Relaxed point defects in Mg2GaSbN4 (Pmn21)

Each is one defect in a periodic cell, named by the atoms that it adds and removes. Nearby atoms may have rearranged, and its site needn't be the most stable one. Unless it was free, the lattice is the bulk crystal's, which may come from another functional.

One interstitial Na atom (Ga8Mg16N32NaSb8, charge +1), loosely relaxed in r2SCAN:
65
Lattice="6.5499 5.8716 -5.3396 6.5499 -5.8716 -5.3396 -6.5499 5.8716 -5.3396" pbc="T T T"
Na 6.545 5.873 -14.269
Mg 4.743 4.796 -13.226
N 4.954 6.886 -12.801
N 6.549 3.854 -12.744
N 3.173 3.783 -12.625
Mg 1.691 0.982 -10.753
Mg 11.408 0.981 -10.755
Mg 4.916 0.967 -10.687
Mg 8.184 0.967 -10.686
Sb 6.549 3.849 -10.728
Ga 3.25 3.855 -10.681
Mg 1.641 6.81 -10.686
Mg 4.923 6.84 -10.693
N 4.892 4.829 -10.154
N 1.641 4.82 -10.092
N 3.276 7.909 -10.057
N -0.001 1.996 -9.966
N 3.284 2.029 -10.027
N 6.55 1.999 -10.011
N 9.815 2.029 -10.026
N -0.001 7.834 -10.003
Ga 6.55 1.944 -8.061
Mg 4.911 4.862 -8.053
Sb 3.291 7.838 -8.064
Ga 0 7.854 -8.054
Mg 4.936 -0.99 -8.005
Mg 8.162 -0.99 -8.006
Sb 3.272 1.986 -8.035
Sb 9.826 1.986 -8.034
Ga 0.002 2.158 -7.961
Mg -1.652 4.92 -8.005
Mg 1.651 4.919 -8.004
Mg 1.806 -1.075 -7.897
N 1.597 1.011 -7.462
N 4.931 6.849 -7.476
N 6.548 -2.089 -7.37
N 4.922 1.005 -7.438
N 8.178 1.004 -7.438
N 6.549 3.787 -7.405
N -1.628 6.912 -7.441
N 1.628 6.911 -7.44
N 3.374 -2.087 -7.285
N -3.274 3.844 -7.326
N 3.274 3.844 -7.326
N -0.001 3.918 -7.317
Sb 6.55 -2.024 -5.374
Mg 1.626 0.966 -5.354
Sb 6.55 3.783 -5.419
Ga -3.277 3.881 -5.373
Ga 3.276 3.881 -5.372
Ga 3.298 -2.016 -5.342
Mg 4.909 0.938 -5.346
Sb -0.001 3.889 -5.32
N 4.908 -1.052 -4.753
N 1.656 -1.044 -4.812
N -1.665 4.848 -4.753
N 1.663 4.847 -4.753
N 0 2.016 -4.665
N 3.273 2.037 -4.718
N -4.916 4.819 -4.746
N 4.915 4.818 -4.746
Mg 1.638 -1.01 -2.712
Ga 0 1.951 -2.714
Sb 3.257 1.967 -2.724
N 1.617 0.977 -2.135

One interstitial Li atom (Ga20LiMg40N80Sb20, charge +1), relaxed in r2SCAN:
161
Lattice="-13.0998 0 0 -6.5499 -5.8716 10.6792 -6.5499 11.7433 5.3396" pbc="T T T"
Ga -13.101 1.977 2.648
Mg -14.735 -0.982 2.678
Mg -11.464 -0.983 2.678
Mg -8.195 -0.982 2.683
Mg -4.905 -0.983 2.684
Sb -9.818 1.987 2.652
Ga -6.551 1.974 2.652
Sb -3.283 1.986 2.652
Mg -8.17 4.895 2.676
Mg -4.931 4.895 2.676
Mg -14.832 4.834 2.777
Mg -11.37 4.835 2.776
N -14.721 1.025 3.248
N -11.479 1.025 3.248
N -8.17 1.012 3.247
N -4.93 1.011 3.247
N -14.691 6.881 3.218
N -11.505 6.882 3.219
N -8.181 6.893 3.248
N -4.917 6.893 3.248
N -13.1 3.838 3.303
N -6.551 3.812 3.321
N -16.433 3.826 3.389
N -9.768 3.827 3.389
Ga -16.371 -1.989 5.317
Sb -13.1 -2.017 5.322
Ga -9.828 -1.989 5.317
Sb -6.55 -2.019 5.305
Mg -14.732 0.96 5.344
Mg -11.468 0.96 5.344
Mg -8.184 0.963 5.343
Mg -4.915 0.964 5.343
Ga -16.394 3.878 5.336
Sb -13.1 3.86 5.316
Ga -9.806 3.879 5.336
Sb -6.55 3.861 5.317
Mg -18.015 6.839 5.35
Mg -14.731 6.85 5.342
Mg -11.468 6.85 5.343
Mg -8.184 6.84 5.35
Sb -6.55 9.728 5.32
Ga -16.375 9.757 5.323
Ga -9.824 9.756 5.323
Sb -13.099 9.766 5.353
N -14.749 -1.034 5.924
N -11.45 -1.034 5.924
N -8.198 -1.036 5.903
N -4.902 -1.036 5.904
N -18.006 4.841 5.929
N -14.754 4.843 5.895
N -11.446 4.843 5.896
N -8.194 4.841 5.929
N -17.998 10.707 5.921
N -14.761 10.731 5.927
N -11.438 10.731 5.928
N -8.201 10.707 5.921
N -16.37 2.04 5.982
N -13.1 2.01 6.031
N -9.829 2.041 5.981
N -6.55 2.007 6.026
N -16.372 7.916 5.982
N -13.1 7.897 6.023
N -9.827 7.916 5.983
N -6.55 7.877 6.038
Sb -16.383 -3.853 7.995
Ga -13.1 -3.889 7.993
Sb -9.816 -3.854 7.994
Ga -6.55 -3.914 7.97
Mg -18.013 -0.974 7.987
Mg -14.743 -0.976 8.022
Mg -11.457 -0.977 8.022
Mg -8.188 -0.975 7.986
Sb -16.365 2.009 7.975
Ga -13.1 1.979 7.989
Sb -9.834 2.009 7.975
Ga -6.55 1.975 7.97
Mg -18.017 4.895 8.022
Mg -14.741 4.901 8.004
Mg -11.46 4.901 8.005
Mg -8.184 4.895 8.022
Ga -19.65 7.846 7.992
Ga -13.1 7.844 7.983
Sb -16.377 7.873 7.983
Sb -9.821 7.873 7.984
N -6.55 -2.061 8.636
N -18.019 1.021 8.557
N -14.724 1.025 8.586
N -11.475 1.025 8.585
N -8.18 1.022 8.556
N -13.1 3.822 8.648
N -18.024 6.891 8.593
N -14.725 6.894 8.581
N -11.473 6.894 8.581
N -8.175 6.891 8.593
N -13.1 9.683 8.645
N -16.394 -1.998 8.727
N -13.1 -2.049 8.663
N -9.806 -1.998 8.727
N -19.65 3.8 8.671
N -16.374 3.858 8.699
N -9.825 3.858 8.699
N -19.65 9.684 8.663
N -16.378 9.723 8.705
N -9.82 9.723 8.705
Sb -19.651 -2.064 10.619
Mg -17.943 1.012 10.606
Mg -8.258 1.012 10.604
Mg -18.007 -4.918 10.685
Mg -14.742 -4.883 10.689
Mg -11.458 -4.883 10.689
Mg -8.193 -4.918 10.685
Ga -16.388 -1.958 10.68
Sb -13.101 -2.003 10.66
Ga -9.814 -1.958 10.68
Mg -14.719 0.978 10.681
Mg -11.481 0.978 10.681
Sb -19.65 3.836 10.663
Ga -16.366 3.897 10.652
Sb -13.1 3.871 10.652
Ga -9.834 3.897 10.653
Mg -21.284 6.836 10.691
Mg -18.015 6.837 10.691
Mg -14.739 6.843 10.679
Mg -11.46 6.843 10.679
N -16.39 -3.802 11.334
N -9.81 -3.802 11.334
N -18.063 -0.989 11.304
N -14.753 -1.015 11.263
N -11.449 -1.015 11.263
N -8.139 -0.988 11.304
N -16.356 2.058 11.322
N -9.844 2.058 11.322
N -21.292 4.822 11.263
N -18.007 4.822 11.264
N -14.75 4.847 11.257
N -11.45 4.848 11.258
N -22.923 7.919 11.337
N -16.375 7.919 11.336
N -19.65 -3.886 11.372
N -13.1 -3.855 11.379
N -19.65 1.961 11.404
N -13.1 2.022 11.377
N -19.649 7.874 11.382
N -13.1 7.873 11.364
Li -19.655 0.103 12.171
Sb -22.921 2.002 13.319
Sb -16.376 2.002 13.32
Ga -13.099 1.983 13.329
Ga -19.648 2.096 13.408
Mg -21.3 4.922 13.361
Mg -17.998 4.922 13.361
Mg -14.74 4.893 13.356
Mg -11.459 4.893 13.356
N -24.575 6.895 13.932
N -21.282 6.912 13.934
N -18.017 6.912 13.934
N -14.724 6.895 13.932
N -22.915 3.848 14.045
N -16.383 3.848 14.045
N -13.099 3.816 14
N -19.649 3.888 14.026

One interstitial Be atom (BeGa8Mg16N32Sb8, charge +2), relaxed in r2SCAN:
65
Lattice="6.5499 5.8716 -5.3396 6.5499 -5.8716 -5.3396 -6.5499 5.8716 -5.3396" pbc="T T T"
Mg 4.947 4.902 -13.38
N 4.939 6.892 -12.793
N 6.549 3.814 -12.69
N 3.286 3.881 -12.705
Mg 1.649 0.78 -10.787
Ga 3.431 3.98 -10.815
Mg 4.868 1.002 -10.655
Mg 8.192 0.994 -10.673
Sb 6.567 3.859 -10.699
Mg 4.937 6.862 -10.685
Mg 11.532 0.983 -10.629
Mg 1.654 6.788 -10.62
N 4.938 4.874 -10.082
N 6.522 2.008 -9.972
N 0.204 2.144 -9.977
N 3.103 2.145 -9.96
N 9.865 2.051 -10.021
N 1.619 4.589 -10.046
N 0.005 7.829 -9.965
N 3.289 7.88 -10.009
Be 1.665 2.92 -9.778
Mg 4.859 -0.963 -8.081
Mg 1.638 -0.988 -7.994
Mg 8.195 -0.954 -8.045
Ga 6.579 1.97 -8.021
Sb 9.822 1.999 -8.019
Mg 4.932 4.914 -7.97
Ga 0 7.849 -8.012
Sb 3.297 7.875 -8.009
Ga -0.009 1.991 -7.936
Sb 3.312 2.001 -7.897
Mg -1.656 4.908 -7.945
Mg 1.632 4.928 -7.899
N 6.52 -2.018 -7.446
N 1.631 1.025 -7.417
N 4.95 1.001 -7.426
N 8.187 1.002 -7.388
N 6.554 3.797 -7.355
N -1.645 6.921 -7.401
N 1.636 6.91 -7.428
N 4.958 6.919 -7.382
N 3.283 -2.012 -7.3
N -3.284 3.841 -7.303
N -0.004 3.831 -7.34
N 3.287 3.878 -7.294
Sb 6.357 -1.906 -5.494
Ga 3.219 -1.987 -5.358
Ga -3.28 3.839 -5.359
Sb 6.554 3.806 -5.36
Mg 1.626 0.975 -5.31
Mg 4.898 0.995 -5.318
Sb -0.01 3.895 -5.342
Ga 3.282 3.936 -5.338
N 1.638 -1.025 -4.754
N 4.94 4.848 -4.771
N -1.687 4.865 -4.798
N 1.646 4.874 -4.775
N 4.814 -0.986 -4.719
N 0 2.036 -4.655
N 3.269 2.08 -4.714
N -4.902 4.772 -4.741
Mg 1.639 -1 -2.678
Ga 0 1.969 -2.721
Sb 3.281 2.012 -2.723
N 1.631 1.024 -2.136

One interstitial Be atom (BeGa8Mg16N32Sb8), loosely relaxed in r2SCAN:
65
Lattice="6.5499 5.8716 -5.3396 6.5499 -5.8716 -5.3396 -6.5499 5.8716 -5.3396" pbc="T T T"
Mg 4.949 4.914 -13.385
N 4.959 6.91 -12.822
N 6.544 3.809 -12.697
N 3.301 3.876 -12.696
Mg 1.597 0.838 -10.774
Ga 3.483 3.991 -10.785
Mg 8.175 0.966 -10.665
Sb 6.58 3.842 -10.701
Mg 4.931 6.85 -10.71
Mg 4.845 0.983 -10.642
Mg 11.568 1.085 -10.642
Mg 1.614 6.707 -10.609
N 4.995 4.875 -10.081
N 6.511 1.986 -9.964
N 9.829 2.012 -10.035
N 3.106 2.112 -9.991
N 0.195 2.317 -10.033
N -0.008 7.854 -9.955
N 3.263 7.858 -10.019
N 1.89 4.626 -9.907
Be 1.669 3.01 -9.835
Mg 4.859 -1.003 -8.081
Mg 1.629 -0.983 -7.999
Mg 8.169 -0.995 -8.036
Ga 6.574 1.935 -8
Sb 9.818 1.986 -8.034
Ga -0.003 2.056 -8.011
Mg 4.933 4.891 -7.977
Ga -0.006 7.843 -8.009
Sb 3.286 7.853 -8.015
Sb 3.301 1.995 -7.929
Mg -1.678 4.892 -7.934
Mg 1.683 4.908 -7.855
N 6.501 -2.098 -7.543
N 1.61 1.033 -7.437
N 4.934 0.976 -7.432
N 8.196 0.976 -7.394
N 6.562 3.778 -7.351
N -1.642 6.918 -7.379
N 1.621 6.906 -7.41
N 4.936 6.88 -7.397
N 3.254 -2.033 -7.311
N -3.297 3.814 -7.28
N 0.002 3.858 -7.307
N 3.325 3.846 -7.247
Sb 6.411 -1.488 -5.564
Sb 6.55 3.821 -5.353
Ga 3.208 -2.011 -5.346
Mg 4.899 0.941 -5.304
Mg 1.641 0.956 -5.327
Ga -3.299 3.823 -5.35
Sb -0.01 3.864 -5.307
Ga 3.305 3.928 -5.312
N 1.625 -1.041 -4.759
N -1.702 4.844 -4.802
N 1.655 4.857 -4.774
N 4.952 4.9 -4.775
N 0.002 1.984 -4.686
N 3.279 2.078 -4.695
N -4.907 4.802 -4.748
N 4.631 -1.005 -4.633
Mg 1.654 -1.017 -2.687
Ga -0.012 1.945 -2.729
Sb 3.277 1.997 -2.705
N 1.632 0.992 -2.136

One interstitial Be atom (BeGa8Mg16N32Sb8, charge +1, atomic moments summing to 0.7 μB), loosely relaxed in r2SCAN:
65
Lattice="6.5499 5.8716 -5.3396 6.5499 -5.8716 -5.3396 -6.5499 5.8716 -5.3396" pbc="T T T"
Mg 4.95 4.909 -13.384
N 4.951 6.905 -12.807
N 6.548 3.809 -12.698
N 3.296 3.878 -12.699
Mg 1.615 0.807 -10.781
Ga 3.466 3.999 -10.802
Mg 8.183 0.979 -10.667
Sb 6.576 3.846 -10.705
Mg 4.938 6.859 -10.696
Mg 4.86 0.988 -10.648
Mg 11.545 1.037 -10.644
Mg 1.639 6.758 -10.621
N 4.972 4.874 -10.085
N 6.515 1.996 -9.967
N 9.843 2.029 -10.025
N 3.107 2.12 -9.976
N 0.2 2.246 -10.015
N 1.78 4.615 -9.975
N -0.002 7.836 -9.96
N 3.277 7.871 -10.016
Be 1.682 2.958 -9.832
Mg 4.863 -0.985 -8.077
Mg 1.633 -0.985 -7.997
Mg 8.184 -0.977 -8.049
Ga -0.006 2.027 -7.978
Ga 6.573 1.953 -8.011
Sb 9.818 1.991 -8.026
Mg 4.936 4.901 -7.978
Ga -0.003 7.841 -8.009
Sb 3.291 7.865 -8.014
Sb 3.301 1.993 -7.915
Mg -1.674 4.902 -7.935
Mg 1.661 4.917 -7.879
N 6.516 -2.059 -7.495
N 1.616 1.029 -7.419
N 4.939 0.988 -7.425
N 8.189 0.985 -7.393
N 6.558 3.787 -7.352
N -1.644 6.918 -7.385
N 1.63 6.906 -7.416
N 4.946 6.897 -7.396
N 3.268 -2.022 -7.307
N -3.294 3.826 -7.288
N -0.003 3.849 -7.327
N 3.308 3.859 -7.273
Sb 6.387 -1.69 -5.515
Ga 3.207 -2.001 -5.353
Ga -3.289 3.834 -5.351
Sb 6.549 3.81 -5.356
Mg 1.633 0.966 -5.313
Mg 4.892 0.967 -5.306
Sb -0.011 3.878 -5.328
Ga 3.294 3.931 -5.328
N 1.63 -1.036 -4.755
N -1.692 4.853 -4.793
N 1.65 4.863 -4.779
N 4.946 4.876 -4.773
N 4.689 -0.992 -4.66
N 0.002 2.013 -4.663
N 3.272 2.082 -4.7
N -4.908 4.788 -4.744
Mg 1.645 -1.01 -2.683
Ga -0.004 1.96 -2.717
Sb 3.28 2.004 -2.71
N 1.634 1.005 -2.133

One interstitial Cu atom (CuGa8Mg16N32Sb8, charge +1), loosely relaxed in r2SCAN:
65
Lattice="6.5499 5.8716 -5.3396 6.5499 -5.8716 -5.3396 -6.5499 5.8716 -5.3396" pbc="T T T"
Mg 4.982 4.916 -13.36
Sb 3.278 7.846 -13.348
N 4.944 6.904 -12.766
N 3.31 3.903 -12.678
N 6.545 3.797 -12.601
Mg 1.671 1.166 -11
Mg 4.897 0.971 -10.702
Mg 8.203 0.977 -10.698
Mg 11.504 0.982 -10.688
Ga 3.265 3.941 -10.724
Mg 1.644 6.876 -10.661
Mg 4.911 6.87 -10.682
Sb 6.447 3.799 -10.598
N 3.281 2.095 -10.064
N 1.659 4.883 -10.112
N 4.865 4.882 -10.075
N 6.545 1.944 -9.963
N 0.048 2.04 -10.01
N 9.848 1.996 -9.998
N 0.014 7.926 -9.992
N 3.274 7.974 -10.037
Cu 1.428 0.027 -8.95
Sb 3.303 2.04 -8.051
Mg 4.914 -0.965 -8.033
Mg 8.212 -0.954 -8.025
Ga 6.551 1.934 -8.024
Ga -0.043 2.046 -8.029
Mg -1.624 4.93 -8.002
Mg 1.645 4.927 -8.028
Mg 4.898 4.928 -8.003
Ga 0.031 7.884 -8.034
Sb 3.304 7.885 -8.039
N -1.606 6.927 -7.453
N 6.579 -2.017 -7.374
N 4.91 1.018 -7.437
N 8.176 1.021 -7.405
N 1.615 1.057 -7.372
N -3.252 3.848 -7.374
N 6.529 3.796 -7.449
N 0.012 3.861 -7.376
N 1.649 6.919 -7.449
N 4.96 6.912 -7.446
N 3.268 3.883 -7.341
N 3.417 -2.075 -7.208
Mg 1.739 -1.076 -7.016
Sb 6.573 -1.96 -5.377
Mg 4.935 0.987 -5.352
Ga -3.255 3.914 -5.418
Sb 0.003 3.91 -5.381
Ga 3.28 3.934 -5.397
Sb 6.526 3.868 -5.448
Ga 3.397 -2.063 -5.246
Mg 1.629 1.051 -5.169
N -4.911 4.95 -5.155
N 1.646 -1.055 -4.876
N 3.324 2.101 -4.751
N -1.658 4.865 -4.785
N 1.659 4.865 -4.776
N 4.917 4.861 -4.789
N 4.935 -0.998 -4.734
N -0.038 2.068 -4.676
Sb 3.349 2.075 -2.766
Mg 1.652 -0.979 -2.685
Ga -0.016 2.04 -2.743
N 1.662 1.074 -2.334

One interstitial Cu atom (CuGa8Mg16N32Sb8, charge +3), loosely relaxed in r2SCAN:
65
Lattice="6.5499 5.8716 -5.3396 6.5499 -5.8716 -5.3396 -6.5499 5.8716 -5.3396" pbc="T T T"
Mg 4.859 4.882 -13.395
N 4.847 6.848 -12.762
N 3.23 3.857 -12.691
N 6.496 3.863 -12.716
Mg 1.621 0.908 -10.78
Ga 3.297 3.987 -10.777
Mg 4.875 0.982 -10.736
Mg 11.464 0.974 -10.703
Sb 6.514 3.893 -10.725
Mg 1.625 6.891 -10.708
Mg 4.87 6.851 -10.665
Mg 8.162 1.038 -10.649
N 1.594 4.883 -10.104
N 4.872 4.869 -10.108
N 6.464 2.035 -9.992
N 9.86 2.081 -10.046
N -0.006 7.898 -9.978
N 3.255 7.943 -10.029
N 0.107 2.127 -9.941
N 3.137 2.121 -9.928
Cu 1.591 3.094 -8.969
Mg 4.91 -0.995 -8.102
Mg 8.177 -0.951 -8.073
Ga 6.573 1.996 -8.051
Mg 1.609 -1.01 -8.036
Sb 9.801 2.023 -8.05
Mg -1.667 4.907 -8.03
Mg 4.874 4.909 -8.036
Ga -0.031 7.917 -8.037
Sb 3.278 7.94 -8.036
Ga -0.098 1.826 -7.904
Sb 3.366 1.826 -7.874
Mg 1.594 5.181 -7.894
N 8.17 1.031 -7.467
N 0.049 3.776 -7.46
N -1.653 6.918 -7.47
N 6.538 -2.049 -7.449
N 1.617 0.948 -7.387
N 5.031 0.946 -7.387
N 3.165 3.792 -7.42
N 6.494 3.813 -7.375
N 4.915 6.916 -7.444
N 1.609 7.064 -7.37
N 3.285 -1.957 -7.336
N -3.283 3.862 -7.325
Sb 6.442 -1.885 -5.489
Ga 3.225 -1.951 -5.391
Ga -3.307 3.89 -5.382
Sb 0.003 3.869 -5.39
Ga 3.227 3.909 -5.386
Sb 6.523 3.86 -5.38
Mg 1.61 0.935 -5.298
Mg 4.924 0.982 -5.283
N -1.661 4.858 -4.854
N 1.612 -1.051 -4.754
N 4.837 -1.003 -4.765
N 3.251 2.071 -4.754
N -4.932 4.847 -4.789
N 1.628 4.886 -4.839
N 4.86 4.852 -4.825
N -0.023 2.022 -4.697
Mg 1.608 -0.986 -2.685
Ga -0.015 1.968 -2.743
Sb 3.248 2.015 -2.747
N 1.608 1.024 -2.159

One interstitial Cu atom (CuGa8Mg16N32Sb8, charge -1), loosely relaxed in r2SCAN:
65
Lattice="6.5499 5.8716 -5.3396 6.5499 -5.8716 -5.3396 -6.5499 5.8716 -5.3396" pbc="T T T"
Mg 4.926 4.902 -13.39
N 4.915 6.878 -12.779
N 6.543 3.818 -12.73
N 3.284 3.866 -12.714
Mg 1.625 0.864 -10.768
Ga 3.397 3.983 -10.796
Mg 4.928 0.966 -10.708
Mg 8.182 0.98 -10.678
Mg 11.454 0.968 -10.709
Sb 6.566 3.862 -10.723
Mg 4.913 6.846 -10.692
Mg 1.646 6.866 -10.702
N 9.823 2.045 -10.061
N 1.75 4.925 -10.094
N 4.947 4.867 -10.106
N 3.285 7.93 -10.053
N -0.034 2.015 -10.036
N 3.308 2.027 -10.043
N 6.544 2.003 -10
N -0.001 7.875 -10
Cu 1.629 3.012 -9.561
Mg 4.884 -0.974 -8.089
Sb 9.823 1.995 -8.057
Sb 3.279 7.875 -8.051
Mg 1.634 -0.987 -8.029
Mg 8.187 -0.97 -8.046
Ga -0.034 1.95 -8.007
Sb 3.327 1.95 -7.964
Ga 6.568 1.968 -8.048
Mg -1.649 4.892 -7.994
Mg 4.915 4.889 -8.022
Ga 0.001 7.856 -8.049
Mg 1.66 4.969 -7.93
N 6.524 -2.054 -7.501
N 8.175 1.013 -7.452
N 4.929 6.885 -7.454
N 1.617 0.991 -7.423
N 4.99 0.98 -7.413
N 0.009 3.816 -7.373
N 6.552 3.807 -7.384
N -1.613 6.899 -7.447
N 1.617 6.938 -7.415
N 3.277 -2.01 -7.338
N -3.283 3.846 -7.334
N 3.297 3.844 -7.311
Sb 6.403 -1.848 -5.486
Ga 3.225 -1.984 -5.382
Ga -3.278 3.879 -5.39
Sb 0.001 3.864 -5.359
Ga 3.278 3.902 -5.362
Sb 6.543 3.855 -5.381
Mg 1.637 0.952 -5.338
Mg 4.904 0.978 -5.323
N 1.644 -1.034 -4.77
N -4.896 4.813 -4.775
N -1.672 4.853 -4.816
N 1.66 4.859 -4.795
N 4.901 4.852 -4.785
N 4.742 -0.981 -4.724
N 0.002 1.995 -4.688
N 3.266 2.064 -4.72
Mg 1.642 -0.995 -2.701
Ga -0.007 1.959 -2.736
Sb 3.278 1.989 -2.718
N 1.616 1.005 -2.14

One interstitial Cu atom (CuGa8Mg16N32Sb8, charge +2, atomic moments summing to 0.8 μB), loosely relaxed in r2SCAN:
65
Lattice="6.5499 5.8716 -5.3396 6.5499 -5.8716 -5.3396 -6.5499 5.8716 -5.3396" pbc="T T T"
Mg 4.891 4.905 -13.386
N 4.881 6.882 -12.771
N 6.51 3.845 -12.707
N 3.242 3.872 -12.707
Mg 1.619 0.864 -10.781
Ga 3.342 3.985 -10.808
Mg 4.891 0.97 -10.716
Mg 8.163 1.019 -10.661
Mg 11.45 0.967 -10.697
Sb 6.527 3.879 -10.716
Mg 1.616 6.886 -10.684
Mg 4.885 6.864 -10.674
N 1.573 4.877 -10.114
N 4.887 4.874 -10.106
N 6.49 2.029 -9.982
N 0.026 2.083 -9.998
N 3.228 2.061 -9.978
N 9.838 2.075 -10.041
N -0.017 7.893 -9.978
N 3.256 7.933 -10.032
Cu 1.643 3.029 -9.343
Mg 4.87 -0.969 -8.088
Mg 8.172 -0.943 -8.064
Mg 1.61 -0.986 -8.022
Ga 6.564 1.995 -8.034
Sb 9.805 2.026 -8.042
Mg -1.667 4.906 -7.999
Mg 4.893 4.912 -8.016
Ga -0.026 7.889 -8.034
Sb 3.265 7.913 -8.037
Ga -0.069 1.937 -7.929
Sb 3.347 1.925 -7.885
Mg 1.607 5.041 -7.859
N 6.517 -2.033 -7.461
N -1.654 6.918 -7.453
N 1.617 0.998 -7.413
N 4.993 0.977 -7.388
N 8.171 1.032 -7.445
N -0.004 3.818 -7.385
N 6.518 3.821 -7.371
N 4.911 6.916 -7.437
N 1.606 6.99 -7.399
N 3.267 -1.98 -7.324
N 3.247 3.844 -7.347
N -3.297 3.867 -7.323
Sb 6.386 -1.895 -5.505
Ga 3.209 -1.962 -5.381
Ga -3.306 3.886 -5.379
Sb -0.024 3.876 -5.368
Ga 3.247 3.919 -5.366
Sb 6.52 3.856 -5.376
Mg 1.606 0.964 -5.314
Mg 4.904 0.996 -5.29
N 1.61 -1.028 -4.761
N 4.811 -0.993 -4.752
N -4.932 4.827 -4.771
N -1.683 4.86 -4.815
N 1.623 4.879 -4.817
N 4.878 4.856 -4.79
N -0.023 2.023 -4.676
N 3.247 2.075 -4.73
Mg 1.613 -0.984 -2.684
Ga -0.023 1.968 -2.734
Sb 3.254 2.012 -2.734
N 1.606 1.031 -2.144

One interstitial Co atom (CoGa8Mg16N32Sb8, charge +3), loosely relaxed in r2SCAN:
65
Lattice="6.5499 5.8716 -5.3396 6.5499 -5.8716 -5.3396 -6.5499 5.8716 -5.3396" pbc="T T T"
Mg 4.898 4.909 -13.338
N 4.934 6.912 -12.821
N 6.514 3.805 -12.684
N 3.14 3.774 -12.55
Co 1.671 2.892 -11.429
Mg 4.921 0.976 -10.662
Mg 8.195 0.984 -10.684
Mg 11.477 0.964 -10.669
Sb 6.589 3.865 -10.691
Mg 1.645 6.823 -10.697
Mg 4.953 6.891 -10.706
Ga 3.502 4.016 -10.595
Mg 1.653 0.719 -10.501
N 1.617 4.712 -10.2
N 0.103 2.093 -10.094
N 3.194 2.114 -10.132
N 6.546 2.025 -9.978
N 9.853 2.075 -10.031
N 5.009 4.932 -10.048
N -0.021 7.808 -9.982
N 3.291 7.864 -10.023
Ga 0.012 1.981 -8.051
Sb 3.253 2.021 -8.053
Mg 1.644 -1.034 -7.967
Mg 4.922 -0.982 -8.044
Mg 8.181 -0.906 -8.048
Ga 6.565 2.002 -8.036
Sb 9.817 2.034 -8.034
Mg 1.639 4.89 -8.023
Mg 4.938 4.915 -7.951
Ga 0.026 7.83 -8.031
Sb 3.284 7.857 -8.028
Mg -1.681 4.916 -7.897
N 1.621 1.004 -7.508
N 4.909 1.028 -7.513
N 8.179 1.041 -7.437
N -0.004 3.817 -7.405
N 3.275 3.866 -7.352
N -1.596 6.902 -7.397
N 1.636 6.878 -7.446
N 4.933 6.897 -7.405
N 3.322 -2.026 -7.294
N 6.549 3.822 -7.329
N -3.302 3.868 -7.281
N 6.677 -2.113 -7.21
Ga 3.19 -1.978 -5.353
Mg 1.625 0.983 -5.392
Mg 4.874 1.026 -5.409
Sb 0.013 3.877 -5.391
Ga 3.265 3.925 -5.388
Ga -3.268 3.82 -5.34
Sb 6.533 3.794 -5.335
Sb 6.289 -1.864 -5.223
N -1.646 4.828 -4.777
N 1.649 4.857 -4.778
N 1.634 -0.981 -4.726
N 4.709 -0.901 -4.665
N 3.254 2.072 -4.732
N -4.904 4.691 -4.688
N 4.897 4.822 -4.742
N 0.027 2.034 -4.644
Sb 3.369 1.963 -2.763
Ga -0.062 1.959 -2.719
Mg 1.622 -0.96 -2.613
N 1.647 1.219 -1.921

One interstitial Co atom (CoGa8Mg16N32Sb8, charge +1, atomic moments summing to 1.9 μB), loosely relaxed in r2SCAN:
65
Lattice="6.5499 5.8716 -5.3396 6.5499 -5.8716 -5.3396 -6.5499 5.8716 -5.3396" pbc="T T T"
Mg 4.896 4.886 -13.335
N 4.914 6.883 -12.765
N 6.515 3.797 -12.678
N 3.263 3.838 -12.64
Mg 1.472 1.048 -10.816
Mg 5.053 1.05 -10.816
Mg 8.192 0.967 -10.678
Mg 11.435 0.967 -10.678
Ga 3.264 3.863 -10.696
Sb 6.543 3.863 -10.683
Mg 1.623 6.811 -10.676
Mg 4.904 6.811 -10.676
N 1.649 4.81 -10.088
N 4.878 4.81 -10.087
N -0.054 2.02 -9.963
N 3.263 1.963 -10.011
N 6.581 2.019 -9.963
N 9.813 2.044 -10.04
N 0.015 7.896 -9.992
N 3.264 7.868 -10.022
Co 3.264 -0.034 -9.687
Sb 9.815 1.963 -8.052
Ga 0.008 7.857 -8.054
Mg 8.181 -0.984 -7.994
Ga -0.018 1.975 -8.012
Sb 3.264 2.003 -7.956
Ga 6.546 1.975 -8.012
Mg -1.656 4.885 -8.029
Mg 1.628 4.893 -8.002
Mg 4.9 4.894 -8.001
Sb 3.263 7.866 -8.021
Mg 1.587 -0.984 -7.896
Mg 4.939 -0.983 -7.897
N -1.627 6.888 -7.505
N 1.591 1.04 -7.38
N 4.937 1.041 -7.382
N 8.166 1.013 -7.425
N -0.023 3.828 -7.362
N 6.55 3.828 -7.362
N 1.61 6.891 -7.433
N 4.917 6.893 -7.433
N 6.562 -2.071 -7.337
N 3.263 -2.026 -7.307
N -3.287 3.828 -7.343
N 3.263 3.87 -7.307
Ga 3.264 -1.991 -5.356
Ga -3.287 3.737 -5.443
Sb 0.006 3.867 -5.37
Ga 3.263 3.897 -5.358
Sb 6.52 3.866 -5.369
Sb 6.533 -2.008 -5.342
Mg 1.612 0.981 -5.295
Mg 4.913 0.982 -5.296
N 1.643 -1.026 -4.775
N 4.883 -1.025 -4.773
N 1.64 4.847 -4.75
N 4.886 4.846 -4.751
N -0.038 2.025 -4.652
N 3.262 2.061 -4.705
N -4.933 4.848 -4.723
N -1.643 4.845 -4.723
Mg 1.633 -0.986 -2.69
Ga -0.032 1.989 -2.713
Sb 3.263 2.007 -2.716
N 1.602 1.017 -2.166
